Relaxed crystal structures

Sr7Sn(BO3)6 (R-3), relaxed in HSE06:
{"group": "R-3", "cell": {"a": 12.577, "c": 9.253}, "sites": [["Sr", "3a", 0, 0, 0], ["Sr", "18f", 0.0365, 0.4612, 0.3098], ["Sn", "3b", 0, 0, 0.5], ["B", "18f", 0.0505, 0.1947, 0.2469], ["O", "18f", -0.0054, 0.2565, 0.1976], ["O", "18f", 0.0248, 0.1524, 0.3904], ["O", "18f", 0.0456, 0.8692, 0.1673]]}

LiSr4B3N6 (Im-3m), relaxed in HSE06:
{"group": "Im-3m", "cell": {"a": 7.443}, "sites": [["Li", "2a", 0, 0, 0], ["Sr", "8c", 0.25, 0.25, 0.25], ["B", "6b", 0, 0.5, 0.5], ["N", "12e", 0.3202, 0, 0]]}

NaSr4Y(BO3)4 (P2/m), relaxed in HSE06:
{"group": "P2/m", "cell": {"a": 9.304, "b": 5.279, "c": 6.435, "beta": 119.44}, "sites": [["Y", "1g", 0.5, 0, 0.5], ["Na", "1f", 0, 0.5, 0.5], ["Sr", "2m", 0.2778, 0, 0.8119], ["Sr", "2n", 0.8073, 0.5, 0.8103], ["B", "2m", 0.053, 0, 0.2485], ["B", "2n", 0.5437, 0.5, 0.2497], ["O", "2m", 0.2257, 0, 0.3579], ["O", "2n", 0.7076, 0.5, 0.3385], ["O", "4o", -0.0316, 0.2238, 0.202], ["O", "4o", 0.4547, 0.275, 0.2099]]}

Ba2Sr3Ca(BO3)4 (P2/m), relaxed in HSE06:
{"group": "P2/m", "cell": {"a": 9.541, "b": 5.379, "c": 6.726, "beta": 119.35}, "sites": [["Ca", "1g", 0.5, 0, 0.5], ["Sr", "1f", 0, 0.5, 0.5], ["Ba", "2m", 0.2936, 0, 0.8208], ["Sr", "2n", 0.7964, 0.5, 0.8122], ["B", "2m", 0.0554, 0, 0.24], ["B", "2n", 0.5437, 0.5, 0.2565], ["O", "2m", 0.2193, 0, 0.3377], ["O", "2n", 0.708, 0.5, 0.3515], ["O", "4o", -0.0292, 0.2218, 0.1974], ["O", "4o", 0.4587, 0.2798, 0.2127]]}

Sr3La(BO3)3 (R-3), relaxed in HSE06:
{"group": "R-3", "cell": {"a": 12.743, "c": 9.542}, "sites": [["La", "3a", 0, 0, 0], ["Sr", "18f", 0.0382, 0.4469, 0.3262], ["La", "3b", 0, 0, 0.5], ["B", "18f", 0.0553, 0.207, 0.2478], ["O", "18f", -0.0273, 0.2426, 0.2195], ["O", "18f", 0.0796, 0.1905, 0.3848], ["O", "18f", 0.0675, 0.8855, 0.1427]]}

Sr3Gd(BO3)3 (R-3), relaxed in HSE06:
{"group": "R-3", "cell": {"a": 12.539, "c": 9.483}, "sites": [["Gd", "3a", 0, 0, 0], ["Sr", "18f", 0.041, 0.455, 0.3207], ["Gd", "3b", 0, 0, 0.5], ["B", "18f", 0.0527, 0.2023, 0.2422], ["O", "18f", -0.0213, 0.2496, 0.2097], ["O", "18f", 0.0677, 0.18, 0.3818], ["O", "18f", 0.0607, 0.8864, 0.1405]]}

Sr3Lu(BO3)3 (R-3), relaxed in HSE06:
{"group": "R-3", "cell": {"a": 12.373, "c": 9.369}, "sites": [["Lu", "3a", 0, 0, 0], ["Sr", "18f", 0.0418, 0.4626, 0.3147], ["Lu", "3b", 0, 0, 0.5], ["B", "18f", 0.0527, 0.1985, 0.2381], ["O", "18f", -0.0116, 0.2563, 0.1987], ["O", "18f", 0.0579, 0.1723, 0.3808], ["O", "18f", 0.0509, 0.8845, 0.1405]]}

Sr3Lu(BO3)3 (P63mc), relaxed in HSE06:
{"group": "P6_3mc", "cell": {"a": 5.267, "c": 16.964}, "sites": [["Lu", "2a", 0, 0, 0], ["Sr", "2a", 0, 0, 0.2348], ["Sr", "2b", "1/3", "2/3", 0.633], ["Sr", "2b", "1/3", "2/3", 0.8637], ["B", "2b", "1/3", "2/3", 0.0858], ["B", "2b", "1/3", "2/3", 0.2499], ["B", "2b", "1/3", "2/3", 0.4202], ["O", "6c", 0.1827, -0.1827, 0.0862], ["O", "6c", 0.4845, -0.4845, 0.2492], ["O", "6c", 0.1836, -0.1836, 0.4199]]}

Sr3Lu(BO3)3 (Cmc21), relaxed in HSE06:
{"group": "Cmc2_1", "cell": {"a": 5.266, "b": 9.124, "c": 16.958}, "sites": [["Lu", "4a", 0, -0.0011, 0], ["Sr", "4a", 0, -0.0009, 0.235], ["Sr", "4a", 0, 0.6666, 0.133], ["Sr", "4a", 0, 0.6674, 0.3636], ["B", "4a", 0, 0.3348, 0.0857], ["B", "4a", 0, 0.333, 0.2498], ["B", "4a", 0, 0.3377, 0.4201], ["O", "4a", 0, 0.1844, 0.0846], ["O", "8b", 0.2258, 0.4102, 0.087], ["O", "4a", 0, 0.484, 0.2491], ["O", "8b", 0.2265, 0.2571, 0.2492], ["O", "4a", 0, 0.1882, 0.4225], ["O", "8b", 0.2247, 0.4127, 0.4185]]}

Sr3Lu(BO3)3 (P63), relaxed in HSE06:
{"group": "P6_3", "cell": {"a": 5.253, "c": 17.289}, "sites": [["Lu", "2a", 0, 0, 0], ["Sr", "2a", 0, 0, 0.2222], ["Sr", "2b", "1/3", "2/3", 0.6314], ["Sr", "2b", "1/3", "2/3", 0.8575], ["B", "2b", "1/3", "2/3", 0.0865], ["B", "2b", "1/3", "2/3", 0.2479], ["B", "2b", "1/3", "2/3", 0.4268], ["O", "6c", 0.1604, 0.7956, 0.0876], ["O", "6c", 0.4964, 0.5274, 0.247], ["O", "6c", 0.1159, 0.7389, 0.427]]}

Sr3Lu(BO3)3 (P1), relaxed in HSE06:
{"group": "P1", "cell": {"a": 7.926, "b": 7.804, "c": 7.944, "alpha": 104.6, "beta": 105.36, "gamma": 104.74}, "sites": [["Sr", "1a", 0, 0, 0], ["Lu", "1a", 0.5035, 0.5003, 0.5032], ["Lu", "1a", 0.3885, 0.7484, 0.9054], ["Sr", "1a", 0.8998, 0.3739, 0.7437], ["Sr", "1a", 0.7348, 0.8736, 0.379], ["Sr", "1a", 0.6293, 0.2565, 0.1138], ["Sr", "1a", 0.1303, 0.6354, 0.27], ["Sr", "1a", 0.2644, 0.1282, 0.6266], ["B", "1a", 0.32, 0.4075, 0.0498], ["B", "1a", 0.0411, 0.2957, 0.3852], ["B", "1a", 0.3941, 0.0444, 0.2986], ["B", "1a", 0.6828, 0.6086, 0.9521], ["B", "1a", 0.9801, 0.7146, 0.6232], ["B", "1a", 0.593, 0.9442, 0.6952], ["O", "1a", 0.2287, 0.5211, 0.9873], ["O", "1a", 0.967, 0.1916, 0.4801], ["O", "1a", 0.4718, 0.961, 0.1779], ["O", "1a", 0.7993, 0.5163, 0.0063], ["O", "1a", 0.0271, 0.8061, 0.5087], ["O", "1a", 0.4962, -0.009, 0.8112], ["O", "1a", 0.4707, 0.4895, 0.2156], ["O", "1a", 0.2144, 0.434, 0.4767], ["O", "1a", 0.5067, 0.2098, 0.4444], ["O", "1a", 0.5187, 0.5208, 0.7958], ["O", "1a", 0.8017, 0.5891, 0.5697], ["O", "1a", 0.4979, 0.7886, 0.5346], ["O", "1a", 0.212, 0.9674, 0.2763], ["O", "1a", 0.2662, 0.2206, 0.9532], ["O", "1a", 0.9517, 0.2728, 0.2038], ["O", "1a", 0.7753, 0.0437, 0.7345], ["O", "1a", 0.71, 0.7934, 0.0447], ["O", "1a", 0.1026, 0.7436, 0.7954]]}
